Relaxed point defects in SrHf3N4 (R-3m)

Each is one defect in a periodic cell, named by the atoms that it adds and removes. Nearby atoms may have rearranged, and its site needn't be the most stable one. Unless it was free, the lattice is the bulk crystal's, which may come from another functional.

One N vacancy (Hf27N35Sr9), relaxed in r2SCAN:
71
Lattice="9.7786 0 0 -4.8893 -8.4685 0 13.0381 7.5276 -11.1474" pbc="T T T"
Sr 8.144 -0.944 -11.127
Sr 13.037 1.881 -11.139
Sr 16.299 1.883 -11.14
Sr 14.669 4.705 -11.14
Sr 17.927 4.705 -11.116
N 6.532 -1.874 -9.333
N 9.765 -1.872 -9.333
N 13.04 -1.883 -9.334
N 8.15 0.925 -9.333
N 11.41 0.942 -9.34
N 14.667 0.941 -9.34
N 9.779 3.766 -9.334
N 13.038 3.764 -9.34
N 16.299 3.765 -9.336
Hf 8.149 -2.88 -8.214
Hf 4.923 -2.803 -8.207
Hf 11.377 -2.806 -8.203
Hf 6.47 0.029 -8.214
Hf 9.827 0.028 -8.219
Hf 13.04 -0.018 -8.21
Hf 8.148 2.787 -8.203
Hf 11.394 2.833 -8.21
Hf 14.684 2.832 -8.205
N 6.49 -3.784 -6.879
N 9.808 -3.784 -6.879
N 4.857 -0.956 -6.879
N 11.44 -0.953 -6.879
N 6.516 1.917 -6.879
N 9.784 1.915 -6.879
N 3.259 -3.764 -6.85
N 13.035 1.88 -6.841
Hf 8.151 -4.644 -5.593
Hf 6.531 -1.875 -5.564
Hf 9.768 -1.874 -5.563
Hf 13.039 -1.852 -5.588
Hf 4.943 0.913 -5.593
Hf 8.15 0.928 -5.563
Hf 11.354 0.909 -5.591
Hf 9.805 3.749 -5.588
Hf 16.269 3.747 -5.589
N 4.88 -2.828 -4.292
N 11.419 -2.828 -4.291
N 13.037 0.001 -4.295
N 8.149 2.834 -4.291
N 11.408 2.822 -4.295
N 14.666 2.822 -4.292
N 8.149 -2.877 -4.244
N 6.472 0.027 -4.244
N 9.825 0.027 -4.241
Hf 8.151 -0.94 -3.019
Hf 13.038 1.882 -2.957
Hf 3.26 -3.764 -2.925
Hf 6.53 -3.741 -2.933
Hf 9.764 -3.742 -2.934
Hf 4.914 -0.943 -2.933
Hf 11.378 -0.939 -2.933
Hf 6.53 1.858 -2.934
Hf 9.765 1.855 -2.933
N 1.633 -4.703 -1.832
N 4.884 -4.7 -1.828
N 8.148 -4.715 -1.816
N 3.261 -1.889 -1.828
N 6.502 -1.892 -1.806
N 9.792 -1.892 -1.805
N 4.88 0.946 -1.816
N 11.418 0.946 -1.811
N 8.147 0.958 -1.805
Sr 6.519 -5.643 -0.01
Sr 8.147 -2.816 -0.012
Sr 3.262 -0.001 -0.01
Sr 6.524 -0.004 -0.012
